Computed properties of LiGdPtGe2 (I-4m2)

This crystal was derived from MgLaPtGe2 (I-4m2; itself a constructed crystal) by replacing La by Gd, then replacing Mg by Li.

Our DFT code relaxed the cell in PBEsol, with our DFT code's soft PAW datasets, plane waves to 420 eV, Gaussian smearing of 0.1 eV. A copy was also relaxed with the hybrid HSE06 (our DFT code), the machine-learned potential SevenNet-l3i5 and r2SCAN (our DFT code).

Computing times, on virtual CPUs of a shared AMD EPYC server
Method | k-points | One run
PBEsol (our DFT code) | 9×9×9 | 59 s on 1 CPU
r2SCAN+SOC (VASP) | 9×9×9 | not given
r2SCAN (our DFT code) | 9×9×9 | 76 s on 1 CPU
HSE06 (our DFT code) | 7×7×7 | 3.3 min on 6 CPUs
SevenNet-l3i5 | n/a | under 1 s on 1 CPU
One run is the wall time to compute the 5-atom cell from scratch, at fixed geometry with those k-points, plus any analysis of its bands, orbitals and charges, which differs between methods.

PBEsol: Without U the 4f levels lie too near the Fermi level. HSE06: An open 4f shell can settle in one of several states, which need not be the lowest. r2SCAN: Without U the 4f levels lie too near the Fermi level. HSE06 tends to make a metal's bands too wide and its moments too large, so a GGA is often nearer to measurement. The density of states is a broadened average over interpolated bands, and can be 20% or more from the value at the Fermi level itself. Bulk LiGdPtGe2 was computed with parallel spins. At its relaxed geometry under PBEsol, the lower of two antiparallel starts ends within 15 meV per magnetic atom, so the true order is left open.

Property | PBEsol | HSE06 | SevenNet-l3i5 | r2SCAN
Formation energy (eV/atom) | −0.853 | −0.893 | −0.821 | −0.866
Spin moment per atom (μB) | 1.41 | 1.43 | n/a | 1.43
Volume per atom (Å³) | 17.50 | 17.87 | 18.27 | 17.88
Bulk modulus (GPa) | 105 | n/a | 95 | 105
Density of states at E_F (states/eV per atom) | 0.38 | 0.28 | n/a | 0.33
Shear modulus (GPa) | 54 | n/a | 31 | 56
Debye temperature from elasticity (K) | 304 | n/a | 235 | 311

It has no band gap in PBEsol. It has none in HSE06 either.

At 0 K, PBEsol finds no imaginary vibration at the zone centre.

The crystal is tetragonal (I-4m2). Its primitive cell in POSCAR format:
LiGdPtGe2
1.0
-4.0537 0 0
0 4.0537 0
2.0268 -2.0268 -5.3254
Li Ge Gd Pt
1 2 1 1
Direct
0.25 0.75 0.5
0.6145 0.6145 0.229
0.3855 0.3855 0.771
0 0 0
0.75 0.25 0.5